Relaxed structures: K3Au3As2

One point defect at a time was put into K3Au3As2: K vacancy (14-fold site); As vacancy; Au-on-As antisite. The perfect cell has 32 atoms. Its lattice was held, and the atoms relaxed.

A neutral K vacancy (14-fold site) in K3Au3As2 (R-3m), 32-atom cell, relaxed in r2SCAN:
{"group": "R3m", "cell": {"a": 12.283, "c": 20.32}, "sites": [["As", "3a", 0, 0, 0.2592], ["As", "3a", 0, 0, 0.7419], ["As", "9b", 0.004, 0.502, 0.749], ["As", "9b", 0.1697, 0.3394, 0.5868], ["Au", "9b", 0.0835, 0.1671, 0.1722], ["Au", "9b", 0.1638, 0.0819, 0.8312], ["Au", "18c", 0.0034, 0.2589, 0.4992], ["K", "3a", 0, 0, 0.429], ["K", "3a", 0, 0, 0.998], ["K", "9b", 0.1682, 0.3364, 0.7492], ["K", "9b", 0.1685, 0.3371, 0.9222], ["K", "9b", 0.1893, 0.3785, 0.3199]]}

A neutral K vacancy (14-fold site) in K3Au3As2 (R-3m), 32-atom cell, relaxed in PBEsol:
{"group": "R3m", "cell": {"a": 12.08, "c": 20.302}, "sites": [["As", "3a", 0, 0, 0.2418], ["As", "3a", 0, 0, 0.7593], ["As", "9b", 0.0028, 0.5014, 0.2473], ["As", "9b", 0.169, 0.3381, 0.0883], ["Au", "9b", 0.0833, 0.1665, 0.6705], ["Au", "9b", 0.1639, 0.082, 0.3324], ["Au", "18c", 0.0024, 0.2554, 0.9999], ["K", "3a", 0, 0, 0.4987], ["K", "3a", 0, 0, 0.925], ["K", "9b", 0.1678, 0.3357, 0.2491], ["K", "9b", 0.1684, 0.3368, 0.4222], ["K", "9b", 0.1889, 0.3778, 0.8204]]}

A neutral As vacancy in K3Au3As2 (R-3m), 32-atom cell, relaxed in r2SCAN:
{"group": "R3m", "cell": {"a": 12.283, "c": 20.32}, "sites": [["As", "3a", 0, 0, 0.2537], ["As", "9b", 0.003, 0.5015, 0.7435], ["As", "9b", 0.0089, 0.5045, 0.2522], ["Au", "9b", 0.0832, 0.1665, 0.1655], ["Au", "9b", 0.1466, 0.0733, 0.85], ["Au", "18c", 0.0014, 0.2507, 0.4961], ["K", "3a", 0, 0, 0.0091], ["K", "3a", 0, 0, 0.4165], ["K", "3a", 0, 0, 0.5879], ["K", "9b", 0.0116, 0.5058, 0.4155], ["K", "9b", 0.0195, 0.5097, 0.993], ["K", "9b", 0.1668, 0.3337, 0.9175]]}

A neutral As vacancy in K3Au3As2 (R-3m), 32-atom cell, relaxed in PBEsol:
{"group": "R3m", "cell": {"a": 12.08, "c": 20.302}, "sites": [["As", "3a", 0, 0, 0.2549], ["As", "9b", 0.0026, 0.5013, 0.743], ["As", "9b", 0.0075, 0.5038, 0.2536], ["Au", "9b", 0.0832, 0.1664, 0.1657], ["Au", "9b", 0.1487, 0.0744, 0.8469], ["Au", "18c", 0.0016, 0.2515, 0.4967], ["K", "3a", 0, 0, 0.0076], ["K", "3a", 0, 0, 0.4164], ["K", "3a", 0, 0, 0.588], ["K", "9b", 0.0116, 0.5058, 0.4153], ["K", "9b", 0.0187, 0.5094, 0.9937], ["K", "9b", 0.1668, 0.3336, 0.918]]}

A neutral Au-on-As antisite in K3Au3As2 (R-3m), 32-atom cell, relaxed in r2SCAN:
{"group": "R3m", "cell": {"a": 12.283, "c": 20.32}, "sites": [["As", "3a", 0, 0, 0.2527], ["As", "9b", 0.0056, 0.5028, 0.7419], ["As", "9b", 0.0187, 0.5094, 0.2512], ["Au", "3a", 0, 0, 0.7412], ["Au", "9b", 0.0837, 0.1673, 0.1655], ["Au", "9b", 0.1469, 0.0735, 0.8624], ["Au", "18c", 0.0011, 0.25, 0.4934], ["K", "3a", 0, 0, 0.015], ["K", "3a", 0, 0, 0.4114], ["K", "3a", 0, 0, 0.5789], ["K", "9b", 0.0162, 0.5081, 0.4152], ["K", "9b", 0.1699, 0.3398, 0.3259], ["K", "9b", 0.1703, 0.3407, 0.9179]]}

A neutral Au-on-As antisite in K3Au3As2 (R-3m), 32-atom cell, relaxed in PBEsol:
{"group": "R3m", "cell": {"a": 12.08, "c": 20.302}, "sites": [["As", "3a", 0, 0, 0.2538], ["As", "9b", 0.0036, 0.5018, 0.7421], ["As", "9b", 0.0157, 0.5078, 0.2536], ["Au", "3a", 0, 0, 0.7388], ["Au", "9b", 0.0836, 0.1671, 0.1655], ["Au", "9b", 0.1496, 0.0748, 0.8561], ["Au", "18c", 0.0018, 0.2514, 0.495], ["K", "3a", 0, 0, 0.0115], ["K", "3a", 0, 0, 0.4111], ["K", "3a", 0, 0, 0.5778], ["K", "9b", 0.0142, 0.5071, 0.4157], ["K", "9b", 0.1699, 0.3397, 0.919], ["K", "9b", 0.1702, 0.3404, 0.327]]}
